Relaxed structures from a DFT study of NH adsorbed on Ir(111), with a quarter layer of O in fcc hollows (2×2)

They can include metastable forms and reference structures, such as a clean host or a free molecule. Learned potentials proposed many of the starting structures, and made any amorphous part.

A slab (HIr64NO4), relaxed in rev-vdW-DF2 with the first 32 atoms held:
70
Lattice="10.9141 0 0 -5.4571 9.4519 0 0 0 25.1625" pbc="T T F"
Ir 0 1.575 5.032
Ir 2.729 1.575 5.032
Ir 5.457 1.575 5.032
Ir 8.186 1.575 5.032
Ir -1.364 3.938 5.032
Ir 1.364 3.938 5.032
Ir 4.092 3.938 5.032
Ir 6.821 3.938 5.032
Ir -2.729 6.302 5.032
Ir 0 6.302 5.032
Ir 2.729 6.302 5.032
Ir 5.457 6.302 5.032
Ir -4.092 8.664 5.032
Ir -1.364 8.664 5.032
Ir 1.364 8.664 5.032
Ir 4.092 8.664 5.032
Ir 1.364 0.788 7.26
Ir 4.092 0.788 7.26
Ir 6.821 0.788 7.26
Ir 9.55 0.788 7.26
Ir 0 3.15 7.26
Ir 2.729 3.15 7.26
Ir 5.457 3.15 7.26
Ir 8.186 3.15 7.26
Ir -1.364 5.514 7.26
Ir 1.364 5.514 7.26
Ir 4.092 5.514 7.26
Ir 6.821 5.514 7.26
Ir -2.729 7.877 7.26
Ir 0 7.877 7.26
Ir 2.729 7.877 7.26
Ir 5.457 7.877 7.26
Ir -1.361 2.362 9.441
Ir 4.099 2.366 9.441
Ir -2.721 4.721 9.437
Ir 2.736 4.725 9.437
Ir 5.457 4.723 9.441
Ir -4.091 7.091 9.441
Ir 1.37 7.093 9.438
Ir -5.455 9.448 9.44
Ir 0.007 9.45 9.435
Ir 1.367 2.36 9.461
Ir 6.824 2.359 9.467
Ir 0.001 4.734 9.461
Ir -1.359 7.09 9.495
Ir 4.095 7.086 9.468
Ir -2.719 9.445 9.459
Ir 2.719 9.444 9.461
Ir -1.365 3.936 11.637
Ir 4.09 3.937 11.627
Ir -4.099 8.662 11.637
Ir 0.046 1.603 11.701
Ir 2.664 1.609 11.691
Ir 5.499 1.642 11.706
Ir 8.122 1.591 11.698
Ir 1.362 3.862 11.689
Ir 6.826 3.883 11.707
Ir -2.758 6.285 11.685
Ir 2.805 6.305 11.706
Ir 5.414 6.325 11.707
Ir 4.076 8.601 11.697
Ir 1.368 8.665 11.712
Ir -0.065 6.275 11.784
Ir -1.427 8.614 11.785
O 9.555 0.79 12.929
O 4.073 0.879 12.952
O 1.434 5.445 12.954
O 6.791 5.489 12.977
N 0.032 7.897 12.98
H 0.027 7.899 14.006

A slab (HIr64NO4), relaxed in vdW-DF2 with the first 32 atoms held:
70
Lattice="11.2731 0 0 -5.6365 9.7628 0 0 0 25.99" pbc="T T F"
Ir 0 1.627 5.198
Ir 2.818 1.627 5.198
Ir 5.637 1.627 5.198
Ir 8.455 1.627 5.198
Ir -1.409 4.068 5.198
Ir 1.409 4.068 5.198
Ir 4.227 4.068 5.198
Ir 7.045 4.068 5.198
Ir -2.818 6.509 5.198
Ir 0 6.509 5.198
Ir 2.818 6.509 5.198
Ir 5.637 6.509 5.198
Ir -4.227 8.949 5.198
Ir -1.409 8.949 5.198
Ir 1.409 8.949 5.198
Ir 4.227 8.949 5.198
Ir 1.409 0.814 7.499
Ir 4.227 0.814 7.499
Ir 7.045 0.814 7.499
Ir 9.864 0.814 7.499
Ir 0 3.254 7.499
Ir 2.818 3.254 7.499
Ir 5.637 3.254 7.499
Ir 8.455 3.254 7.499
Ir -1.409 5.695 7.499
Ir 1.409 5.695 7.499
Ir 4.227 5.695 7.499
Ir 7.045 5.695 7.499
Ir -2.818 8.136 7.499
Ir 0 8.136 7.499
Ir 2.818 8.136 7.499
Ir 5.637 8.136 7.499
Ir 4.229 2.44 9.741
Ir 9.862 2.436 9.742
Ir -2.813 4.875 9.733
Ir 2.821 4.882 9.735
Ir 5.631 4.879 9.738
Ir 1.411 7.329 9.737
Ir 7.043 7.324 9.737
Ir 0.009 9.757 9.734
Ir 5.634 9.758 9.741
Ir 1.407 2.439 9.766
Ir 7.042 2.438 9.774
Ir -0.004 4.896 9.77
Ir -1.412 7.324 9.802
Ir 4.223 7.322 9.773
Ir -2.806 9.752 9.769
Ir 2.804 9.755 9.768
Ir -1.412 4.061 12.012
Ir 4.223 4.067 11.992
Ir -4.239 8.95 12.01
Ir 0.084 1.679 12.104
Ir 2.706 1.689 12.099
Ir 5.701 1.722 12.111
Ir 8.331 1.677 12.103
Ir 1.404 3.949 12.096
Ir 7.049 3.981 12.116
Ir -2.848 6.494 12.081
Ir 2.922 6.524 12.11
Ir 5.556 6.553 12.12
Ir 4.205 8.823 12.104
Ir 1.42 8.958 12.11
Ir -0.138 6.484 12.199
Ir -1.508 8.842 12.199
O 9.854 0.811 13.228
O 4.197 0.903 13.277
O 1.468 5.625 13.284
O 6.995 5.664 13.338
N 0.045 8.166 13.38
H 0.058 8.163 14.402

A slab (HIr64NO4), relaxed in RPBE with the first 32 atoms held:
70
Lattice="10.9911 0 0 -5.4956 9.5186 0 0 0 25.34" pbc="T T F"
Ir 0 1.586 5.068
Ir 2.748 1.586 5.068
Ir 5.496 1.586 5.068
Ir 8.244 1.586 5.068
Ir -1.373 3.966 5.068
Ir 1.373 3.966 5.068
Ir 4.121 3.966 5.068
Ir 6.869 3.966 5.068
Ir -2.748 6.346 5.068
Ir 0 6.346 5.068
Ir 2.748 6.346 5.068
Ir 5.496 6.346 5.068
Ir -4.121 8.725 5.068
Ir -1.373 8.725 5.068
Ir 1.373 8.725 5.068
Ir 4.121 8.725 5.068
Ir 1.373 0.794 7.311
Ir 4.121 0.794 7.311
Ir 6.869 0.794 7.311
Ir 9.617 0.794 7.311
Ir 0 3.173 7.311
Ir 2.748 3.173 7.311
Ir 5.496 3.173 7.311
Ir 8.244 3.173 7.311
Ir -1.373 5.553 7.311
Ir 1.373 5.553 7.311
Ir 4.121 5.553 7.311
Ir 6.869 5.553 7.311
Ir -2.748 7.932 7.311
Ir 0 7.932 7.311
Ir 2.748 7.932 7.311
Ir 5.496 7.932 7.311
Ir -1.371 2.378 9.504
Ir 1.377 2.376 9.527
Ir 4.128 2.382 9.503
Ir 6.872 2.375 9.533
Ir -2.74 4.754 9.5
Ir 0.001 4.767 9.525
Ir 2.755 4.758 9.499
Ir 5.495 4.756 9.503
Ir -4.12 7.14 9.504
Ir 1.38 7.143 9.5
Ir 4.124 7.136 9.535
Ir -5.494 9.514 9.503
Ir -2.737 9.511 9.523
Ir 0.008 9.516 9.497
Ir 2.738 9.51 9.526
Ir -1.369 7.14 9.564
Ir -1.375 3.964 11.713
Ir 4.119 3.964 11.702
Ir -4.128 8.722 11.713
Ir 0.046 1.613 11.783
Ir 2.681 1.62 11.773
Ir 8.178 1.6 11.78
Ir 5.536 1.657 11.788
Ir 1.371 3.888 11.771
Ir 6.875 3.91 11.789
Ir -2.782 6.326 11.765
Ir 2.828 6.345 11.788
Ir 5.452 6.369 11.789
Ir 1.374 8.723 11.795
Ir 4.102 8.66 11.779
Ir -0.066 6.319 11.874
Ir -1.436 8.674 11.876
O 9.623 0.795 13.024
O 4.097 0.892 13.048
O 1.448 5.476 13.05
O 6.837 5.526 13.073
N 0.032 7.952 13.068
H 0.036 7.947 14.092
